Relaxed structures from a DFT study of C on Ge's site next to a vacancy of Ge in Ge (Fd-3m)

They can include metastable forms and reference structures, such as a clean host or a free molecule. Learned potentials proposed many of the starting structures, and made any amorphous part.

A periodic cell (CGe214, net moment 0.5 μB), relaxed in HSE06:
215
Lattice="-16.9712 0.0001 0 -0.0001 16.9732 0 0 0 -16.9735" pbc="T T T"
Ge -16.271 0.701 -16.266
Ge -10.608 0.706 -16.265
Ge -4.947 0.706 -16.262
Ge -13.446 3.544 -16.274
Ge -7.746 3.571 -16.263
Ge -2.115 3.554 -16.273
Ge -16.297 6.395 -16.285
Ge -10.603 6.369 -16.266
Ge -4.838 6.471 -16.287
Ge -13.456 9.185 -16.273
Ge -7.77 9.195 -16.262
Ge -16.373 11.909 -16.287
Ge -10.608 12.017 -16.262
Ge -13.473 14.816 -16.263
Ge -7.77 14.841 -16.255
Ge -2.126 14.841 -16.263
Ge -4.785 11.855 -15.973
Ge -0.886 7.951 -15.166
Ge -12.029 2.127 -14.85
Ge -6.357 2.132 -14.853
Ge -0.716 2.123 -14.859
Ge -14.87 4.968 -14.861
Ge -3.53 4.978 -14.858
Ge -12.026 7.786 -14.859
Ge -6.256 7.891 -14.861
Ge -14.881 10.599 -14.858
Ge -0.821 13.327 -14.861
Ge -12.035 13.427 -14.853
Ge -9.153 4.995 -14.85
Ge -9.187 10.613 -14.845
Ge -6.356 13.426 -14.831
Ge -14.896 16.224 -14.85
Ge -9.194 16.264 -14.842
Ge -3.543 16.258 -14.845
C -3.827 10.897 -14.561
Ge -4.785 9.485 -13.602
Ge -2.415 11.856 -13.602
Ge -16.279 3.55 -13.451
Ge -13.453 6.377 -13.451
Ge -7.707 6.437 -13.456
Ge -2.101 6.469 -13.546
Ge -16.373 9.17 -13.548
Ge -16.338 14.778 -13.456
Ge -13.463 0.694 -13.45
Ge -7.783 0.721 -13.438
Ge -2.126 0.706 -13.441
Ge -10.596 3.561 -13.45
Ge -4.945 3.551 -13.443
Ge -10.608 9.196 -13.441
Ge -13.454 12.015 -13.443
Ge -7.785 12.037 -13.421
Ge -10.623 14.853 -13.438
Ge -4.967 14.856 -13.421
Ge -0.72 5.006 -12.076
Ge -14.909 7.79 -12.077
Ge -3.527 7.89 -12.131
Ge -0.821 10.597 -12.131
Ge -14.863 2.125 -12.032
Ge -9.197 2.139 -12.023
Ge -3.534 2.132 -12.03
Ge -12.027 4.962 -12.032
Ge -6.353 4.976 -12.034
Ge -9.179 7.791 -12.032
Ge -12.034 10.604 -12.03
Ge -6.356 10.627 -12.032
Ge -14.878 13.423 -12.034
Ge -9.215 13.447 -12.011
Ge -3.557 13.426 -12.032
Ge -12.041 16.268 -12.023
Ge -6.377 16.286 -12.011
Ge -0.721 16.25 -12.032
Ge -4.932 6.437 -10.68
Ge -16.338 12.002 -10.68
Ge -16.275 0.7 -10.623
Ge -10.612 0.71 -10.614
Ge -4.95 0.721 -10.604
Ge -13.439 3.537 -10.622
Ge -7.773 3.556 -10.615
Ge -2.125 3.57 -10.641
Ge -16.275 6.373 -10.627
Ge -10.602 6.374 -10.623
Ge -13.473 9.195 -10.641
Ge -7.77 9.203 -10.617
Ge -2.126 9.195 -10.617
Ge -10.623 12.02 -10.604
Ge -4.967 12.037 -10.602
Ge -13.458 14.843 -10.615
Ge -2.133 14.841 -10.617
Ge -7.785 14.855 -10.603
Ge -12.026 2.123 -9.196
Ge -6.365 2.139 -9.19
Ge -0.716 2.128 -9.216
Ge -14.853 4.952 -9.208
Ge -9.192 4.962 -9.195
Ge -3.538 4.994 -9.234
Ge -12.03 7.786 -9.216
Ge -6.355 7.79 -9.208
Ge -0.713 7.782 -9.199
Ge -14.896 10.608 -9.234
Ge -9.194 10.616 -9.193
Ge -3.543 10.613 -9.2
Ge -12.041 13.435 -9.19
Ge -6.377 13.447 -9.172
Ge -0.721 13.426 -9.208
Ge -14.864 16.263 -9.195
Ge -9.201 16.272 -9.186
Ge -3.546 16.265 -9.193
Ge -13.439 0.7 -7.785
Ge -7.773 0.71 -7.775
Ge -2.123 0.706 -7.779
Ge -16.266 3.528 -7.796
Ge -10.602 3.537 -7.785
Ge -4.938 3.561 -7.791
Ge -13.43 6.364 -7.796
Ge -7.765 6.374 -7.784
Ge -2.122 6.369 -7.784
Ge -16.271 9.192 -7.784
Ge -10.608 9.193 -7.779
Ge -4.947 9.196 -7.779
Ge -13.463 12.008 -7.791
Ge -7.783 12.02 -7.764
Ge -2.126 12.017 -7.779
Ge -16.275 14.835 -7.785
Ge -10.612 14.843 -7.775
Ge -4.95 14.854 -7.764
Ge -14.852 2.114 -6.371
Ge -9.191 2.124 -6.361
Ge -3.538 2.127 -6.358
Ge -0.707 4.942 -6.378
Ge -12.016 4.95 -6.371
Ge -6.356 4.962 -6.359
Ge -14.844 7.777 -6.379
Ge -9.171 7.786 -6.356
Ge -3.529 7.786 -6.361
Ge -12.029 10.608 -6.358
Ge -6.358 10.605 -6.353
Ge -0.716 10.599 -6.361
Ge -14.863 13.426 -6.36
Ge -3.535 13.428 -6.353
Ge -0.716 16.242 -6.356
Ge -12.026 16.261 -6.361
Ge -9.197 13.435 -6.346
Ge -6.365 16.268 -6.346
Ge -16.266 0.689 -4.956
Ge -13.427 3.525 -4.959
Ge -16.25 6.348 -4.974
Ge -10.591 6.364 -4.956
Ge -10.602 0.7 -4.948
Ge -4.938 0.694 -4.923
Ge -7.765 3.537 -4.948
Ge -2.114 3.544 -4.94
Ge -4.936 6.378 -4.934
Ge -13.446 9.184 -4.941
Ge -7.746 9.195 -4.914
Ge -2.115 9.185 -4.931
Ge -16.279 12.007 -4.934
Ge -10.596 12.008 -4.923
Ge -4.945 12.015 -4.934
Ge -13.439 14.836 -4.948
Ge -7.773 14.843 -4.928
Ge -2.125 14.817 -4.915
Ge -12.016 2.114 -3.534
Ge -6.356 2.125 -3.523
Ge -0.707 2.106 -3.543
Ge -14.84 4.938 -3.546
Ge -9.178 4.952 -3.533
Ge -3.527 4.969 -3.516
Ge -12.009 7.777 -3.542
Ge -6.31 7.79 -3.478
Ge -0.681 7.751 -3.549
Ge -14.87 10.597 -3.517
Ge -9.153 10.608 -3.49
Ge -3.53 10.6 -3.507
Ge -12.027 13.426 -3.523
Ge -6.353 13.424 -3.509
Ge -0.72 13.382 -3.479
Ge -14.854 16.25 -3.533
Ge -3.538 16.224 -3.49
Ge -9.192 16.263 -3.523
Ge -13.43 0.689 -2.121
Ge -7.764 0.7 -2.111
Ge -2.122 0.701 -2.115
Ge -16.25 3.511 -2.136
Ge -10.591 3.528 -2.12
Ge -4.936 3.551 -2.107
Ge -13.414 6.348 -2.136
Ge -7.76 6.374 -2.111
Ge -2.102 6.395 -2.089
Ge -16.297 9.173 -2.09
Ge -10.603 9.192 -2.115
Ge -13.453 12.007 -2.107
Ge -16.275 14.831 -2.111
Ge -10.603 14.835 -2.111
Ge -4.839 9.171 -2.014
Ge -2.102 11.911 -2.016
Ge -7.707 12.002 -2.048
Ge -4.932 14.778 -2.048
Ge -14.844 2.106 -0.708
Ge -9.171 2.129 -0.698
Ge -3.529 2.123 -0.699
Ge -12.008 4.942 -0.708
Ge -0.681 4.936 -0.734
Ge -6.31 5.007 -0.694
Ge -14.838 7.751 -0.733
Ge -9.188 7.782 -0.702
Ge -12.026 10.599 -0.699
Ge -14.909 13.381 -0.695
Ge -9.179 13.426 -0.694
Ge -12.031 16.242 -0.699
Ge -6.356 16.25 -0.694
Ge -0.713 16.259 -0.702
Ge -6.256 10.597 -0.594
Ge -3.527 13.327 -0.594
Ge -3.217 7.956 -0.53
Ge -0.886 10.292 -0.534

A periodic cell (CGe214, charge -1, net moment 1 μB), relaxed in HSE06:
215
Lattice="-16.9712 0.0001 0 -0.0001 16.9732 0 0 0 -16.9735" pbc="T T T"
Ge -16.251 0.709 -16.253
Ge -10.612 0.728 -16.265
Ge -4.946 0.716 -16.261
Ge -2.114 3.542 -16.253
Ge -7.787 3.558 -16.252
Ge -4.951 6.375 -16.25
Ge -13.436 9.203 -16.253
Ge -7.789 9.202 -16.255
Ge -10.588 12.037 -16.278
Ge -4.948 12.029 -16.289
Ge -13.426 14.838 -16.252
Ge -7.778 14.863 -16.278
Ge -2.103 14.853 -16.268
Ge -13.439 3.605 -16.198
Ge -16.247 6.383 -16.233
Ge -10.635 6.44 -16.177
Ge -2.099 9.204 -16.246
Ge -16.197 12.013 -16.201
Ge -3.548 10.613 -14.864
Ge -6.344 13.458 -14.872
Ge -9.186 16.289 -14.861
Ge -3.516 16.279 -14.853
Ge -12.023 2.146 -14.834
Ge -6.362 2.139 -14.846
Ge -0.684 2.14 -14.839
Ge -9.207 4.977 -14.831
Ge -3.527 4.962 -14.839
Ge -6.379 7.787 -14.84
Ge -0.677 7.8 -14.816
Ge -9.193 10.637 -14.838
Ge -11.994 13.424 -14.839
Ge -0.693 13.433 -14.847
Ge -14.838 16.257 -14.843
Ge -14.821 5.073 -14.729
Ge -12.041 7.905 -14.724
Ge -14.759 10.6 -14.749
Ge -7.753 12.045 -13.459
Ge -2.153 12.041 -13.455
Ge -10.588 14.863 -13.451
Ge -13.432 0.713 -13.43
Ge -7.788 0.733 -13.434
Ge -2.089 0.705 -13.428
Ge -16.243 3.569 -13.413
Ge -10.634 3.58 -13.413
Ge -4.958 3.561 -13.424
Ge -7.848 6.435 -13.412
Ge -2.108 6.381 -13.422
Ge -16.231 9.204 -13.36
Ge -4.952 9.199 -13.438
Ge -16.197 14.786 -13.428
Ge -4.948 14.875 -13.444
Ge -10.731 9.465 -13.283
Ge -13.165 11.877 -13.291
Ge -13.459 6.576 -13.212
C -11.697 10.926 -12.34
Ge -0.742 10.637 -12.052
Ge -9.193 13.424 -12.052
Ge -14.836 2.135 -12.009
Ge -9.21 2.146 -12.016
Ge -3.522 2.132 -12.019
Ge -12.015 5.024 -11.966
Ge -6.402 4.987 -12.021
Ge -0.678 4.989 -12.002
Ge -3.539 7.787 -12.016
Ge -9.295 7.863 -11.983
Ge -6.368 10.613 -12.028
Ge -14.759 13.335 -12.015
Ge -3.548 13.45 -12.028
Ge -0.662 16.232 -12.026
Ge -12.018 16.26 -12.028
Ge -6.377 16.275 -12.03
Ge -14.81 8.124 -11.64
Ge -10.731 11.869 -10.88
Ge -16.253 0.705 -10.609
Ge -10.616 0.711 -10.61
Ge -4.943 0.703 -10.609
Ge -7.789 3.55 -10.599
Ge -13.439 3.569 -10.594
Ge -2.104 3.552 -10.597
Ge -16.242 6.416 -10.557
Ge -4.956 6.367 -10.606
Ge -7.779 9.195 -10.61
Ge -2.114 9.193 -10.608
Ge -16.231 11.945 -10.618
Ge -4.952 12.023 -10.613
Ge -13.436 14.838 -10.617
Ge -7.789 14.84 -10.616
Ge -2.099 14.832 -10.618
Ge -10.67 6.453 -10.501
Ge -14.809 10.224 -9.538
Ge -12.286 8.011 -9.424
Ge -9.295 10.568 -9.277
Ge -12.041 13.31 -9.319
Ge -12.024 2.134 -9.195
Ge -6.378 2.108 -9.198
Ge -0.7 2.117 -9.19
Ge -3.559 4.932 -9.189
Ge -14.84 4.974 -9.151
Ge -9.202 4.978 -9.196
Ge -0.764 7.74 -9.155
Ge -6.369 7.777 -9.191
Ge -3.539 10.602 -9.201
Ge -6.379 13.425 -9.201
Ge -0.677 13.401 -9.215
Ge -9.214 16.243 -9.207
Ge -3.524 16.248 -9.202
Ge -14.842 16.257 -9.199
Ge -13.458 11.798 -7.991
Ge -10.669 9.087 -7.867
Ge -10.635 14.763 -7.854
Ge -13.432 0.703 -7.786
Ge -7.796 0.687 -7.786
Ge -2.111 0.69 -7.782
Ge -16.259 3.533 -7.772
Ge -10.604 3.547 -7.78
Ge -4.962 3.512 -7.773
Ge -2.168 6.336 -7.75
Ge -13.358 6.421 -7.835
Ge -7.772 6.355 -7.77
Ge -16.241 9.142 -7.83
Ge -4.956 9.192 -7.781
Ge -7.848 11.997 -7.85
Ge -2.108 12.008 -7.795
Ge -16.247 14.818 -7.798
Ge -4.951 14.836 -7.789
Ge -14.821 13.314 -6.487
Ge -14.844 2.114 -6.358
Ge -9.201 2.115 -6.372
Ge -3.528 2.107 -6.363
Ge -6.362 4.94 -6.355
Ge -0.712 4.94 -6.354
Ge -12.029 4.963 -6.378
Ge -14.84 7.737 -6.388
Ge -9.201 7.782 -6.392
Ge -12.014 10.552 -6.438
Ge -6.402 10.606 -6.401
Ge -0.678 10.587 -6.403
Ge -9.207 13.417 -6.392
Ge -3.527 13.424 -6.377
Ge -12.022 16.217 -6.412
Ge -0.689 16.242 -6.371
Ge -6.365 16.256 -6.375
Ge -3.559 7.775 -6.347
Ge -10.618 0.685 -4.972
Ge -4.952 0.699 -4.953
Ge -13.427 3.537 -4.952
Ge -10.604 6.366 -4.962
Ge -13.439 9.18 -4.983
Ge -7.789 9.185 -4.964
Ge -2.104 9.182 -4.967
Ge -16.243 11.999 -4.983
Ge -10.634 11.998 -4.995
Ge -4.958 12.01 -4.976
Ge -13.439 14.783 -5.019
Ge -7.787 14.838 -4.972
Ge -2.114 14.839 -4.956
Ge -16.255 0.692 -4.949
Ge -7.789 3.53 -4.945
Ge -2.12 3.525 -4.94
Ge -16.259 6.357 -4.947
Ge -4.962 6.358 -4.926
Ge -9.21 10.601 -3.56
Ge -12.023 13.419 -3.56
Ge -6.362 13.431 -3.554
Ge -0.684 13.424 -3.555
Ge -14.834 16.231 -3.56
Ge -9.192 16.263 -3.551
Ge -12.019 2.117 -3.531
Ge -6.362 2.122 -3.536
Ge -0.697 2.113 -3.528
Ge -14.844 4.944 -3.528
Ge -3.528 4.949 -3.521
Ge -9.201 4.957 -3.53
Ge -12.024 7.78 -3.548
Ge -6.378 7.783 -3.522
Ge -0.7 7.776 -3.531
Ge -14.836 10.594 -3.549
Ge -3.522 10.605 -3.546
Ge -3.529 16.261 -3.541
Ge -13.433 0.7 -2.114
Ge -7.782 0.711 -2.125
Ge -2.118 0.704 -2.119
Ge -16.255 3.535 -2.106
Ge -4.952 3.539 -2.113
Ge -10.618 3.558 -2.099
Ge -13.432 6.372 -2.117
Ge -7.796 6.372 -2.101
Ge -2.111 6.367 -2.104
Ge -16.253 9.194 -2.12
Ge -10.616 9.195 -2.125
Ge -4.943 9.194 -2.117
Ge -13.432 12.016 -2.127
Ge -7.788 12.019 -2.147
Ge -2.089 12.013 -2.119
Ge -16.252 14.839 -2.124
Ge -4.946 14.847 -2.131
Ge -10.613 14.851 -2.142
Ge -14.834 2.146 -0.672
Ge -9.192 2.136 -0.704
Ge -3.529 2.127 -0.702
Ge -12.022 4.998 -0.658
Ge -6.365 4.961 -0.697
Ge -0.689 4.957 -0.683
Ge -14.842 7.785 -0.698
Ge -9.214 7.792 -0.684
Ge -3.524 7.787 -0.689
Ge -12.018 10.613 -0.701
Ge -6.377 10.615 -0.716
Ge -0.662 10.612 -0.673
Ge -14.838 13.428 -0.698
Ge -9.186 13.447 -0.73
Ge -3.516 13.438 -0.72
Ge -12.014 16.258 -0.699
Ge -6.356 16.273 -0.714
Ge -0.692 16.269 -0.711

A periodic cell (CGe214, charge -2, net moment 2 μB), relaxed in HSE06:
215
Lattice="-16.9712 0.0001 0 -0.0001 16.9732 0 0 0 -16.9735" pbc="T T T"
Ge -16.355 11.932 -16.364
Ge -16.27 0.702 -16.266
Ge -10.603 0.704 -16.266
Ge -4.947 0.705 -16.263
Ge -13.449 3.548 -16.268
Ge -7.762 3.553 -16.265
Ge -2.121 3.556 -16.267
Ge -16.327 6.412 -16.266
Ge -10.606 6.372 -16.265
Ge -4.858 6.423 -16.309
Ge -13.471 9.189 -16.274
Ge -7.764 9.191 -16.262
Ge -10.611 12.013 -16.265
Ge -13.453 14.835 -16.273
Ge -7.763 14.834 -16.26
Ge -2.122 14.84 -16.266
Ge -4.794 11.878 -16.007
Ge -1.005 7.934 -15.192
Ge -12.027 2.126 -14.855
Ge -0.715 2.126 -14.858
Ge -14.885 4.979 -14.875
Ge -9.157 4.99 -14.85
Ge -12.036 7.788 -14.862
Ge -6.254 7.859 -14.878
Ge -14.914 10.609 -14.881
Ge -0.787 13.324 -14.893
Ge -12.039 13.423 -14.855
Ge -14.888 16.226 -14.853
Ge -6.366 2.12 -14.85
Ge -3.547 4.963 -14.841
Ge -9.186 10.607 -14.85
Ge -6.345 13.421 -14.832
Ge -9.191 16.253 -14.847
Ge -3.538 16.258 -14.85
C -3.85 10.923 -14.537
Ge -16.409 9.138 -13.599
Ge -4.797 9.448 -13.591
Ge -2.381 11.878 -13.594
Ge -13.463 6.378 -13.451
Ge -7.708 6.431 -13.455
Ge -2.079 6.423 -13.53
Ge -13.469 11.998 -13.46
Ge -16.335 14.777 -13.462
Ge -13.46 0.695 -13.448
Ge -7.789 0.711 -13.436
Ge -2.125 0.705 -13.44
Ge -4.947 3.532 -13.44
Ge -16.277 3.552 -13.447
Ge -10.6 3.562 -13.446
Ge -10.612 9.194 -13.444
Ge -7.787 12.034 -13.425
Ge -10.624 14.844 -13.441
Ge -4.966 14.864 -13.422
Ge -0.732 4.981 -12.055
Ge -14.928 7.807 -12.098
Ge -3.51 7.859 -12.133
Ge -0.807 10.577 -12.144
Ge -14.862 2.127 -12.035
Ge -9.199 2.136 -12.024
Ge -3.538 2.12 -12.021
Ge -12.034 4.966 -12.035
Ge -6.354 4.965 -12.034
Ge -9.182 7.786 -12.035
Ge -12.039 10.605 -12.035
Ge -6.345 10.624 -12.043
Ge -14.873 13.42 -12.041
Ge -9.21 13.441 -12.015
Ge -3.556 13.421 -12.042
Ge -0.714 16.249 -12.036
Ge -12.036 16.265 -12.027
Ge -6.378 16.28 -12.01
Ge -4.933 6.431 -10.679
Ge -16.337 11.995 -10.689
Ge -16.273 0.702 -10.622
Ge -10.614 0.709 -10.613
Ge -4.952 0.711 -10.598
Ge -13.44 3.539 -10.619
Ge -7.775 3.552 -10.613
Ge -2.123 3.553 -10.625
Ge -16.275 6.373 -10.634
Ge -10.606 6.373 -10.621
Ge -13.478 9.187 -10.649
Ge -7.762 9.198 -10.625
Ge -2.126 9.191 -10.623
Ge -10.622 12.016 -10.61
Ge -4.962 12.034 -10.601
Ge -13.455 14.841 -10.62
Ge -2.128 14.834 -10.624
Ge -7.786 14.851 -10.601
Ge -12.026 2.125 -9.198
Ge -6.363 2.136 -9.188
Ge -0.716 2.125 -9.207
Ge -14.857 4.961 -9.21
Ge -9.193 4.961 -9.194
Ge -3.537 4.99 -9.23
Ge -12.034 7.789 -9.216
Ge -6.353 7.786 -9.206
Ge -0.711 7.781 -9.202
Ge -14.893 10.606 -9.237
Ge -9.184 10.612 -9.203
Ge -3.538 10.607 -9.201
Ge -12.035 13.434 -9.195
Ge -6.372 13.441 -9.177
Ge -0.717 13.417 -9.212
Ge -14.86 16.262 -9.2
Ge -9.198 16.27 -9.189
Ge -3.541 16.253 -9.196
Ge -13.439 0.703 -7.784
Ge -7.774 0.709 -7.773
Ge -2.122 0.704 -7.784
Ge -16.267 3.539 -7.791
Ge -10.605 3.538 -7.782
Ge -4.941 3.562 -7.787
Ge -13.435 6.369 -7.79
Ge -7.767 6.373 -7.781
Ge -2.123 6.372 -7.781
Ge -16.272 9.195 -7.782
Ge -10.601 9.193 -7.786
Ge -4.944 9.194 -7.775
Ge -13.459 12.011 -7.796
Ge -7.778 12.016 -7.765
Ge -2.123 12.013 -7.776
Ge -16.271 14.835 -7.791
Ge -10.611 14.845 -7.776
Ge -4.947 14.844 -7.763
Ge -14.852 2.123 -6.372
Ge -9.189 2.125 -6.36
Ge -3.533 2.126 -6.36
Ge -12.018 4.956 -6.369
Ge -6.353 4.966 -6.352
Ge -0.706 4.952 -6.367
Ge -14.848 7.781 -6.369
Ge -9.171 7.789 -6.352
Ge -3.526 7.788 -6.351
Ge -12.021 10.606 -6.366
Ge -0.712 10.6 -6.351
Ge -14.86 13.425 -6.364
Ge -9.192 13.434 -6.352
Ge -12.024 16.263 -6.363
Ge -6.36 16.265 -6.35
Ge -0.714 16.252 -6.37
Ge -6.352 10.605 -6.348
Ge -3.533 13.423 -6.348
Ge -16.263 0.697 -4.962
Ge -13.432 3.535 -4.955
Ge -10.597 6.369 -4.952
Ge -13.435 14.84 -4.951
Ge -10.602 0.703 -4.947
Ge -4.94 0.695 -4.926
Ge -7.768 3.539 -4.946
Ge -2.12 3.547 -4.937
Ge -16.266 6.37 -4.949
Ge -4.936 6.377 -4.924
Ge -13.443 9.199 -4.943
Ge -7.738 9.186 -4.908
Ge -2.114 9.189 -4.916
Ge -16.27 12.018 -4.933
Ge -10.591 12.011 -4.928
Ge -4.928 11.998 -4.918
Ge -7.768 14.841 -4.931
Ge -2.115 14.835 -4.934
Ge -12.014 2.123 -3.535
Ge -6.352 2.127 -3.524
Ge -0.706 2.109 -3.544
Ge -14.846 4.947 -3.54
Ge -9.177 4.961 -3.53
Ge -3.513 4.979 -3.502
Ge -12.018 7.781 -3.539
Ge -6.29 7.807 -3.458
Ge -0.684 7.777 -3.506
Ge -14.875 10.588 -3.511
Ge -9.15 10.606 -3.493
Ge -3.507 10.608 -3.472
Ge -12.023 13.425 -3.526
Ge -6.347 13.42 -3.513
Ge -0.723 13.413 -3.502
Ge -3.535 16.226 -3.498
Ge -14.849 16.261 -3.537
Ge -9.187 16.262 -3.527
Ge -13.424 0.697 -2.123
Ge -7.765 0.702 -2.113
Ge -2.122 0.702 -2.116
Ge -16.256 3.516 -2.13
Ge -10.596 3.539 -2.119
Ge -4.941 3.552 -2.11
Ge -13.438 6.37 -2.121
Ge -7.753 6.373 -2.111
Ge -2.123 6.412 -2.059
Ge -10.605 9.194 -2.114
Ge -16.333 9.252 -2.053
Ge -13.453 12.018 -2.116
Ge -16.262 14.843 -2.124
Ge -10.596 14.835 -2.115
Ge -4.926 14.777 -2.052
Ge -4.789 9.138 -1.977
Ge -2.024 11.932 -2.031
Ge -7.698 11.995 -2.05
Ge -14.842 2.109 -0.709
Ge -9.18 2.125 -0.699
Ge -3.529 2.126 -0.7
Ge -0.686 4.942 -0.729
Ge -12.019 4.952 -0.708
Ge -6.333 4.981 -0.683
Ge -14.881 7.777 -0.731
Ge -9.185 7.781 -0.704
Ge -12.036 10.601 -0.703
Ge -14.884 13.413 -0.691
Ge -9.175 13.417 -0.698
Ge -6.351 16.249 -0.701
Ge -12.017 16.252 -0.701
Ge -0.707 16.257 -0.708
Ge -6.244 10.577 -0.608
Ge -3.495 13.324 -0.628
Ge -0.96 10.313 -0.455
Ge -3.196 7.933 -0.41
